Relaxed point defects in Re2W7B4C7 (P3m1)

Each is one defect in a periodic cell, named by the atoms that it adds and removes. Nearby atoms may have rearranged, and its site needn't be the most stable one. Unless it was free, the lattice is the bulk crystal's, which may come from another functional.

Cu in place of one W atom (B36C63CuRe18W62), relaxed in r2SCAN:
180
Lattice="-8.7239 0 0 4.3619 -7.5551 0 0 0 27.3695" pbc="T T T"
Re -4.362 -5.886 0.005
Re -7.279 -0.834 0.005
Re -1.445 -0.834 0.005
B -1.446 -7.545 1.536
B 1.446 -7.545 1.536
B -2.895 -5.035 1.536
B 0 -5.037 1.53
B 2.895 -5.035 1.536
B -4.362 -2.518 1.534
B -1.449 -2.531 1.536
B 1.449 -2.531 1.536
B 0 0 1.507
B -1.461 -5.881 2.211
B 1.461 -5.881 2.211
B -4.362 -5.833 2.176
B -5.817 -3.359 2.201
B -2.907 -3.359 2.201
B 0 -3.349 2.211
B -7.233 -0.861 2.176
B -1.491 -0.861 2.176
B -4.362 -0.838 2.201
Cu 0 0 3.685
W -5.793 -5.036 3.792
W -2.931 -5.036 3.792
W 0 -5.037 3.791
W -7.257 -2.499 3.792
W -4.362 -2.518 3.792
W -1.467 -2.499 3.792
W -5.826 -0.021 3.792
W -2.897 -0.021 3.792
C -1.456 -5.877 5.198
C 1.456 -5.877 5.198
C -4.362 -5.797 5.243
C -5.822 -3.361 5.195
C -2.902 -3.361 5.195
C 0 -3.356 5.198
C -7.201 -0.879 5.243
C -1.523 -0.879 5.243
C -4.362 -0.833 5.195
W -5.815 -5.034 6.625
W -2.909 -5.034 6.625
W 0 -5.037 6.63
W -7.267 -2.518 6.625
W -4.362 -2.518 6.623
W -1.457 -2.518 6.625
W -5.814 -0.002 6.625
W -2.909 -0.002 6.625
W 0 0 6.567
C -4.362 -5.884 8.026
C -5.815 -3.357 8.041
C -2.909 -3.357 8.041
C -7.277 -0.835 8.026
C -4.362 -0.841 8.041
C -1.447 -0.835 8.026
C -1.455 -5.877 8.052
C 1.455 -5.877 8.052
C 0 -3.357 8.052
W -2.909 -5.038 9.461
W 0 -5.037 9.463
W 2.909 -5.038 9.461
W -4.362 -2.518 9.463
W -1.453 -2.517 9.461
W 1.453 -2.517 9.461
W -5.818 0 9.461
W -2.906 0 9.461
W 0 0 9.45
C -4.362 -5.88 10.879
C -1.454 -5.876 10.881
C 1.454 -5.876 10.881
C -5.816 -3.358 10.88
C -2.908 -3.358 10.88
C 0 -3.358 10.881
C -7.273 -0.838 10.879
C -4.362 -0.84 10.88
C -1.451 -0.838 10.879
W -2.908 -5.037 12.301
W 0 -5.037 12.301
W 2.908 -5.037 12.301
W -4.362 -2.518 12.3
W -1.454 -2.518 12.301
W 1.454 -2.518 12.301
W -5.816 0 12.301
W -2.907 0 12.301
W 0 0 12.298
C -4.362 -5.876 13.725
C -1.454 -5.876 13.725
C 1.454 -5.876 13.725
C -5.816 -3.358 13.725
C -2.908 -3.358 13.725
C 0 -3.357 13.725
C -7.27 -0.839 13.725
C -4.362 -0.839 13.725
C -1.454 -0.839 13.725
W -2.908 -5.037 15.14
W 0 -5.037 15.14
W 2.908 -5.037 15.14
W -4.362 -2.518 15.14
W -1.454 -2.518 15.14
W 1.454 -2.518 15.14
W -5.816 0 15.14
W -2.908 0 15.14
W 0 0 15.14
C -4.362 -5.876 16.57
C -1.454 -5.876 16.569
C 1.454 -5.876 16.569
C -5.816 -3.358 16.569
C -2.908 -3.358 16.569
C 0 -3.357 16.569
C -7.27 -0.839 16.57
C -4.362 -0.839 16.569
C -1.454 -0.839 16.57
W -2.908 -5.037 17.979
W 0 -5.037 17.979
W 2.908 -5.037 17.979
W -4.362 -2.518 17.978
W -1.454 -2.518 17.979
W 1.454 -2.518 17.979
W -5.816 0 17.979
W -2.908 0 17.979
W 0 0 17.978
C -4.362 -5.876 19.414
C -1.454 -5.876 19.413
C 1.454 -5.876 19.413
C -5.816 -3.358 19.413
C -2.908 -3.358 19.413
C 0 -3.357 19.413
C -7.269 -0.84 19.414
C -4.362 -0.839 19.413
C -1.454 -0.84 19.414
W -5.814 -5.037 20.82
W -2.91 -5.037 20.82
W 0 -5.037 20.821
W -7.269 -2.517 20.82
W -4.362 -2.518 20.818
W -1.455 -2.517 20.82
W -5.817 -0.001 20.82
W -2.907 -0.001 20.82
W 0 0 20.821
C -4.362 -5.878 22.271
C -1.453 -5.876 22.272
C 1.453 -5.876 22.272
C -5.816 -3.358 22.274
C -2.908 -3.358 22.274
C 0 -3.359 22.272
C -7.271 -0.839 22.271
C -4.362 -0.84 22.274
C -1.453 -0.839 22.271
Re -2.908 -5.038 23.642
Re 0 -5.037 23.643
Re 2.908 -5.038 23.642
Re -4.362 -2.518 23.64
Re -1.453 -2.517 23.642
Re 1.453 -2.517 23.642
Re -5.817 0 23.642
Re -2.907 0 23.642
Re 0 0 23.646
B -4.362 -5.874 25.139
B -1.453 -5.876 25.134
B 1.453 -5.876 25.134
B -5.816 -3.358 25.134
B -2.908 -3.358 25.134
B 0 -3.359 25.134
B -7.268 -0.841 25.139
B -4.362 -0.84 25.134
B -1.456 -0.841 25.139
B 0 0 25.845
B -1.452 -7.553 25.867
B 1.452 -7.553 25.867
B -2.905 -5.036 25.867
B 0 -5.037 25.862
B 2.905 -5.036 25.867
B -4.362 -2.518 25.862
B -1.453 -2.521 25.867
B 1.453 -2.521 25.867
Re -1.451 -5.874 27.357
Re 1.451 -5.874 27.357
Re -5.812 -3.356 27.354
Re -2.912 -3.356 27.354
Re 0 -3.362 27.357
Re -4.362 -0.844 27.354

Cu in place of one Re atom (B36C63CuRe17W63), relaxed in r2SCAN:
180
Lattice="-8.7239 0 0 4.3619 -7.5551 0 0 0 27.3695" pbc="T T T"
B -1.459 -7.55 1.527
B 1.462 -7.551 1.527
B 0.001 -5.029 1.542
B -4.36 -2.525 1.527
B -1.446 -2.521 1.542
B 1.449 -2.521 1.542
B -2.895 -5.03 1.558
B 2.898 -5.03 1.559
B 0.001 -0.012 1.559
B -4.361 -5.875 2.171
B -1.452 -5.871 2.19
B 1.455 -5.872 2.19
B -5.818 -3.359 2.19
B -2.903 -3.359 2.19
B 0.001 -3.357 2.207
B -7.272 -0.841 2.19
B -4.361 -0.839 2.182
B -1.45 -0.841 2.19
W -4.361 -7.547 3.764
W -5.808 -5.04 3.764
W -2.913 -5.04 3.764
W 0.001 -5.044 3.794
W -7.262 -2.514 3.794
W -4.361 -2.508 3.79
W -1.46 -2.514 3.794
W -5.806 -0.004 3.79
W -2.915 -0.004 3.79
C -4.361 -5.875 5.215
C -1.455 -5.878 5.199
C 1.458 -5.878 5.199
C -5.811 -3.357 5.199
C -2.91 -3.358 5.199
C 0.001 -3.357 5.204
C -7.267 -0.835 5.199
C -4.361 -0.839 5.207
C -1.454 -0.835 5.199
W -4.361 -7.553 6.626
W -5.813 -5.037 6.626
W -2.908 -5.037 6.626
W 0.001 -5.037 6.631
W -7.268 -2.517 6.631
W -4.361 -2.517 6.631
W -1.453 -2.517 6.631
W -5.814 0.001 6.631
W -2.907 0.001 6.631
C -4.361 -5.875 8.041
C -1.453 -5.875 8.044
C 1.456 -5.876 8.044
C -5.814 -3.357 8.044
C -2.907 -3.357 8.044
C 0.001 -3.357 8.045
C -7.269 -0.838 8.044
C -4.361 -0.839 8.044
C -1.452 -0.838 8.044
W -4.361 -7.554 9.467
W -5.814 -5.036 9.467
W -2.907 -5.036 9.467
W 0.001 -5.036 9.468
W -7.268 -2.518 9.468
W -4.361 -2.518 9.468
W -1.453 -2.518 9.468
W -5.814 0.001 9.468
W -2.907 0.001 9.468
C -4.361 -5.875 10.886
C -1.453 -5.875 10.885
C 1.456 -5.875 10.885
C -5.815 -3.357 10.885
C -2.906 -3.357 10.885
C 0.001 -3.357 10.886
C -7.269 -0.839 10.885
C -4.361 -0.839 10.886
C -1.452 -0.839 10.885
W -4.361 -7.554 12.305
W -1.453 -7.554 12.305
W 1.455 -7.554 12.305
W -5.814 -5.036 12.305
W -2.907 -5.036 12.305
W 0.001 -5.036 12.305
W -7.268 -2.518 12.305
W -4.361 -2.518 12.305
W -1.453 -2.518 12.305
C -4.361 -5.875 13.728
C -1.453 -5.875 13.728
C 1.456 -5.875 13.728
C -5.815 -3.357 13.728
C -2.907 -3.357 13.728
C 0.001 -3.357 13.728
C -7.269 -0.839 13.728
C -4.361 -0.839 13.728
C -1.452 -0.839 13.728
W -4.361 -7.554 15.142
W -1.453 -7.554 15.142
W 1.455 -7.554 15.142
W -5.814 -5.036 15.142
W -2.907 -5.036 15.142
W 0.001 -5.036 15.142
W -7.269 -2.518 15.142
W -4.361 -2.518 15.142
W -1.453 -2.518 15.142
C -4.361 -5.875 16.572
C -1.453 -5.875 16.571
C 1.455 -5.876 16.571
C -5.814 -3.357 16.571
C -2.907 -3.357 16.571
C 0.001 -3.357 16.572
C -7.268 -0.839 16.571
C -4.361 -0.839 16.573
C -1.453 -0.839 16.571
W -5.815 -5.036 17.98
W -2.907 -5.036 17.98
W 0.001 -5.036 17.979
W -7.268 -2.517 17.979
W -4.361 -2.517 17.98
W -1.453 -2.517 17.979
W -8.722 0.001 17.98
W -5.814 0 17.98
W -2.907 0 17.98
C -4.361 -5.875 19.411
C -1.452 -5.877 19.415
C 1.455 -5.877 19.415
C -5.813 -3.356 19.415
C -2.908 -3.356 19.415
C 0.001 -3.357 19.413
C -7.267 -0.838 19.415
C -4.361 -0.839 19.416
C -1.454 -0.838 19.415
W -4.361 -7.553 20.821
W -5.814 -5.036 20.821
W -2.907 -5.036 20.821
W 0.001 -5.037 20.817
W -7.267 -2.517 20.817
W -4.361 -2.517 20.82
W -1.454 -2.517 20.817
W -5.814 0.001 20.82
W -2.907 0.001 20.82
C -4.361 -5.875 22.223
C -1.456 -5.873 22.275
C 1.459 -5.873 22.275
C -5.815 -3.361 22.275
C -2.906 -3.361 22.275
C 0.001 -3.357 22.267
C -7.272 -0.837 22.275
C -4.361 -0.839 22.269
C -1.449 -0.837 22.275
Re -1.453 -7.554 23.64
Re 1.456 -7.554 23.64
Re 0.001 -5.035 23.632
Re -7.269 -2.518 23.632
Re -4.361 -2.518 23.64
Re -1.452 -2.518 23.632
Re -4.36 -7.549 23.651
Re -5.81 -5.039 23.651
Re -2.911 -5.039 23.651
B -4.36 -5.875 25.14
B -1.451 -5.875 25.138
B 1.454 -5.875 25.138
B -5.815 -3.356 25.138
B -2.906 -3.356 25.138
B 0.001 -3.357 25.129
B -7.268 -0.84 25.138
B -4.361 -0.839 25.142
B -1.453 -0.84 25.138
B -2.888 -5.025 25.841
B 0.001 -5.026 25.846
B 2.89 -5.025 25.841
B -1.444 -2.523 25.846
B 1.447 -2.522 25.846
B 0.001 -0.021 25.841
B -1.455 -7.553 25.863
B 1.458 -7.553 25.863
B -4.361 -2.521 25.863
Cu -4.361 -5.875 27.338
Re -1.421 -5.88 27.353
Re 1.423 -5.88 27.353
Re 0.001 -3.357 27.354
Re -5.827 -3.327 27.353
Re -2.894 -3.327 27.353
Re -7.249 -0.864 27.353
Re -1.472 -0.864 27.353
Re -4.361 -0.839 27.362

Cu in place of one B atom (B35C63CuRe18W63), relaxed in r2SCAN:
180
Lattice="-8.7239 0 0 4.3619 -7.5551 0 0 0 27.3695" pbc="T T T"
Re -4.362 -5.786 0.05
Re -7.192 -0.884 0.05
Re -1.532 -0.884 0.05
B 0 -5.037 1.541
B 0 0 1.515
B -1.444 -7.551 1.554
B 1.444 -7.551 1.554
B -2.9 -5.03 1.554
B 2.9 -5.03 1.554
B -4.362 -2.518 1.554
B -1.456 -2.529 1.554
B 1.456 -2.529 1.554
B -4.362 -5.872 2.203
B -1.45 -5.874 2.196
B 1.45 -5.874 2.196
B -5.815 -3.357 2.206
B -2.909 -3.357 2.206
B 0 -3.363 2.196
B -7.266 -0.842 2.203
B -4.362 -0.84 2.206
B -1.458 -0.842 2.203
W -1.453 -7.55 3.808
W 1.453 -7.55 3.808
W -2.903 -5.038 3.808
W 0 -5.037 3.797
W 2.903 -5.038 3.808
W -4.362 -2.518 3.801
W -1.451 -2.522 3.808
W 1.451 -2.522 3.808
W 0 0 3.815
C -4.362 -5.876 5.215
C -1.452 -5.875 5.217
C 1.452 -5.875 5.217
C -5.817 -3.358 5.22
C -2.907 -3.358 5.22
C 0 -3.36 5.217
C -7.27 -0.839 5.215
C -4.362 -0.839 5.22
C -1.454 -0.839 5.215
W -2.907 -5.037 6.646
W 0 -5.037 6.645
W 2.907 -5.037 6.646
W -4.362 -2.518 6.644
W -1.453 -2.519 6.646
W 1.453 -2.519 6.646
W -5.816 0.001 6.646
W -2.908 0.001 6.646
W 0 0 6.649
C -4.362 -5.876 8.054
C -1.454 -5.876 8.054
C 1.454 -5.876 8.054
C -5.816 -3.358 8.055
C -2.908 -3.358 8.055
C 0 -3.358 8.054
C -7.27 -0.839 8.054
C -4.362 -0.839 8.055
C -1.454 -0.839 8.054
W -2.908 -5.037 9.477
W 0 -5.037 9.476
W 2.908 -5.037 9.477
W -4.362 -2.518 9.477
W -1.454 -2.518 9.477
W 1.454 -2.518 9.477
W -5.816 0 9.477
W -2.908 0 9.477
W 0 0 9.478
C -4.362 -5.876 10.889
C -1.454 -5.876 10.889
C 1.454 -5.876 10.889
C -5.816 -3.358 10.89
C -2.908 -3.358 10.89
C 0 -3.358 10.889
C -7.27 -0.839 10.889
C -4.362 -0.84 10.89
C -1.454 -0.839 10.889
W -2.908 -5.037 12.307
W 0 -5.037 12.306
W 2.908 -5.037 12.307
W -4.362 -2.518 12.307
W -1.454 -2.518 12.307
W 1.454 -2.518 12.307
W -5.816 0 12.307
W -2.908 0 12.307
W 0 0 12.307
C -4.362 -5.876 13.726
C -1.454 -5.876 13.726
C 1.454 -5.876 13.726
C -5.816 -3.358 13.726
C -2.908 -3.358 13.726
C 0 -3.358 13.726
C -7.27 -0.84 13.726
C -4.362 -0.839 13.726
C -1.454 -0.84 13.726
W -2.908 -5.037 15.137
W 0 -5.037 15.137
W 2.908 -5.037 15.137
W -4.362 -2.518 15.136
W -1.454 -2.518 15.137
W 1.454 -2.518 15.137
W -5.816 0 15.137
W -2.908 0 15.137
W 0 0 15.136
C -4.362 -5.876 16.561
C -1.454 -5.876 16.561
C 1.454 -5.876 16.561
C -5.816 -3.358 16.561
C -2.908 -3.358 16.561
C 0 -3.358 16.561
C -7.27 -0.84 16.561
C -4.362 -0.84 16.561
C -1.454 -0.84 16.561
W -2.908 -5.036 17.966
W 0 -5.037 17.968
W 2.908 -5.036 17.966
W -4.362 -2.518 17.967
W -1.454 -2.519 17.966
W 1.454 -2.519 17.966
W -5.815 0 17.966
W -2.908 0 17.966
W 0 0 17.963
C -4.362 -5.875 19.395
C -1.453 -5.875 19.398
C 1.453 -5.875 19.398
C -5.815 -3.357 19.398
C -2.909 -3.357 19.398
C 0 -3.359 19.398
C -7.268 -0.84 19.395
C -4.362 -0.841 19.398
C -1.455 -0.84 19.395
W -1.452 -7.554 20.801
W 1.452 -7.554 20.801
W -2.906 -5.036 20.801
W 0 -5.037 20.804
W 2.906 -5.036 20.801
W -4.362 -2.518 20.801
W -1.453 -2.52 20.801
W 1.453 -2.52 20.801
W 0 0 20.782
C -4.362 -5.872 22.242
C -7.266 -0.842 22.242
C -1.458 -0.842 22.242
C -1.455 -5.877 22.251
C 1.455 -5.877 22.251
C -5.816 -3.358 22.25
C -2.908 -3.358 22.25
C 0 -3.357 22.251
C -4.362 -0.84 22.25
Re 0 0 23.526
Re -5.82 -5.027 23.619
Re -2.903 -5.027 23.619
Re 0 -5.037 23.627
Re -7.263 -2.527 23.619
Re -4.362 -2.518 23.627
Re -1.46 -2.527 23.619
Re -5.805 -0.001 23.619
Re -2.919 -0.001 23.619
B -1.453 -5.875 25.128
B 1.453 -5.875 25.128
B -4.362 -5.756 25.094
B -5.817 -3.359 25.13
B -2.906 -3.359 25.13
B 0 -3.359 25.128
B -7.166 -0.899 25.094
B -1.558 -0.899 25.094
B -4.362 -0.838 25.13
Cu 0 0 25.837
B -2.906 -5.034 25.853
B 0 -5.037 25.858
B 2.906 -5.034 25.853
B -4.362 -2.518 25.855
B -1.456 -2.522 25.853
B 1.456 -2.522 25.853
B -5.812 0 25.853
B -2.912 0 25.853
Re -1.463 -5.881 27.358
Re 1.463 -5.881 27.358
Re -5.816 -3.358 27.361
Re -2.908 -3.358 27.361
Re 0 -3.347 27.358
Re -4.362 -0.839 27.361

Cu in place of one C atom (B36C62CuRe18W63), relaxed in r2SCAN:
180
Lattice="-8.7239 0 0 4.3619 -7.5551 0 0 0 27.3695" pbc="T T T"
Re -4.361 -5.875 -0.001
Re -1.45 -5.878 0.006
Re 1.453 -5.878 0.006
Re -5.813 -3.354 0.006
Re -2.908 -3.354 0.006
Re 0.001 -3.357 0.004
Re -7.265 -0.839 0.006
Re -4.361 -0.839 0
Re -1.456 -0.839 0.006
B 0.001 -5.035 1.549
B -7.269 -2.518 1.549
B -1.452 -2.518 1.549
B -4.361 -7.554 1.55
B -5.814 -5.036 1.55
B -2.907 -5.036 1.55
B -4.361 -2.516 1.554
B -5.814 0 1.554
B -2.908 0 1.554
B -4.361 -5.875 2.206
B -1.452 -5.877 2.201
B 1.455 -5.877 2.201
B -5.813 -3.356 2.201
B -2.908 -3.356 2.201
B 0.001 -3.357 2.203
B -7.267 -0.838 2.201
B -4.361 -0.839 2.205
B -1.454 -0.838 2.201
W -5.816 -5.035 3.803
W -2.905 -5.035 3.803
W 0.001 -5.035 3.804
W -7.269 -2.518 3.804
W -4.361 -2.517 3.802
W -1.452 -2.518 3.804
W -8.722 0 3.803
W -5.814 0.001 3.802
W -2.907 0.001 3.802
C -4.361 -5.875 5.209
C -1.452 -5.875 5.211
C 1.455 -5.875 5.211
C -5.815 -3.357 5.211
C -2.906 -3.357 5.211
C 0.001 -3.357 5.208
C -7.268 -0.839 5.211
C -4.361 -0.839 5.213
C -1.453 -0.839 5.211
W -5.815 -5.036 6.639
W -2.906 -5.036 6.639
W 0.001 -5.036 6.639
W -7.269 -2.518 6.639
W -4.361 -2.517 6.638
W -1.452 -2.518 6.639
W -8.722 0.001 6.639
W -5.814 0.001 6.638
W -2.907 0.001 6.638
C -4.361 -5.875 8.046
C -1.452 -5.875 8.045
C 1.455 -5.875 8.045
C -5.815 -3.357 8.045
C -2.906 -3.357 8.045
C 0.001 -3.357 8.045
C -7.269 -0.839 8.045
C -4.361 -0.839 8.046
C -1.453 -0.839 8.045
W -5.815 -5.036 9.467
W -2.906 -5.036 9.467
W 0.001 -5.036 9.467
W -7.269 -2.518 9.467
W -4.361 -2.518 9.467
W -1.453 -2.518 9.467
W -8.722 0.001 9.467
W -5.814 0.001 9.467
W -2.907 0.001 9.467
C -4.361 -5.875 10.879
C -1.452 -5.875 10.879
C 1.455 -5.875 10.879
C -5.815 -3.357 10.879
C -2.907 -3.357 10.879
C 0.001 -3.357 10.879
C -7.268 -0.839 10.879
C -4.361 -0.839 10.879
C -1.453 -0.839 10.879
W -5.815 -5.036 12.294
W -2.906 -5.036 12.294
W 0.001 -5.036 12.295
W -7.268 -2.518 12.295
W -4.361 -2.517 12.295
W -1.453 -2.518 12.295
W -8.722 0.001 12.294
W -5.814 0.001 12.295
W -2.907 0.001 12.295
C -4.361 -5.875 13.713
C -1.452 -5.876 13.714
C 1.455 -5.876 13.714
C -5.815 -3.357 13.714
C -2.907 -3.357 13.714
C 0.001 -3.357 13.714
C -7.268 -0.839 13.714
C -4.361 -0.839 13.714
C -1.453 -0.839 13.714
W -5.815 -5.036 15.12
W -2.906 -5.036 15.12
W 0.001 -5.036 15.123
W -7.269 -2.518 15.123
W -4.361 -2.517 15.123
W -1.452 -2.518 15.123
W -8.722 0 15.12
W -5.814 0.001 15.123
W -2.907 0.001 15.123
C -4.361 -5.875 16.542
C -1.452 -5.876 16.547
C 1.455 -5.876 16.547
C -5.814 -3.356 16.547
C -2.907 -3.356 16.547
C 0.001 -3.357 16.549
C -7.267 -0.839 16.547
C -4.361 -0.839 16.55
C -1.454 -0.839 16.547
W -4.361 -7.551 17.944
W -5.812 -5.038 17.944
W -2.909 -5.038 17.944
W 0.001 -5.037 17.954
W -7.268 -2.517 17.954
W -4.361 -2.514 17.954
W -1.453 -2.517 17.954
W -5.811 -0.001 17.954
W -2.91 -0.001 17.954
C -4.361 -5.875 19.379
C -1.437 -5.881 19.379
C 1.439 -5.881 19.379
C 0.001 -3.357 19.392
C -5.818 -3.341 19.379
C -2.903 -3.341 19.379
C -7.256 -0.85 19.379
C -4.361 -0.839 19.402
C -1.465 -0.85 19.379
W -2.847 -5.002 20.732
W 2.85 -5.002 20.731
W 0.001 -0.067 20.731
W 0.001 -5.035 20.806
W -7.269 -2.518 20.806
W -4.361 -2.516 20.806
W -1.452 -2.518 20.806
W -5.813 0 20.806
W -2.908 0 20.806
Cu -4.36 -5.875 22.281
C -1.452 -5.864 22.273
C 1.455 -5.864 22.273
C -5.824 -3.363 22.273
C -2.896 -3.362 22.273
C 0.002 -3.357 22.261
C -7.278 -0.844 22.273
C -4.361 -0.839 22.276
C -1.443 -0.844 22.273
Re -1.467 -7.546 23.643
Re 1.47 -7.546 23.643
Re 0.001 -5.039 23.641
Re -7.266 -2.516 23.641
Re -4.361 -2.534 23.643
Re -1.455 -2.516 23.641
Re -2.798 -4.973 23.716
Re 2.801 -4.973 23.716
Re 0.001 -0.124 23.716
B -4.361 -5.875 25.123
B -4.361 -0.839 25.134
B -1.438 -5.877 25.178
B 1.441 -5.877 25.178
B 0.001 -3.357 25.161
B -5.82 -3.344 25.178
B -2.901 -3.344 25.178
B -7.26 -0.85 25.178
B -1.461 -0.85 25.178
B -4.361 -7.548 25.891
B -5.809 -5.039 25.891
B -2.912 -5.039 25.891
B 0.001 -5.034 25.878
B -4.361 -2.513 25.881
B -1.451 -2.519 25.878
B 1.454 -2.519 25.878
B -5.811 -0.001 25.881
B -2.911 -0.002 25.881
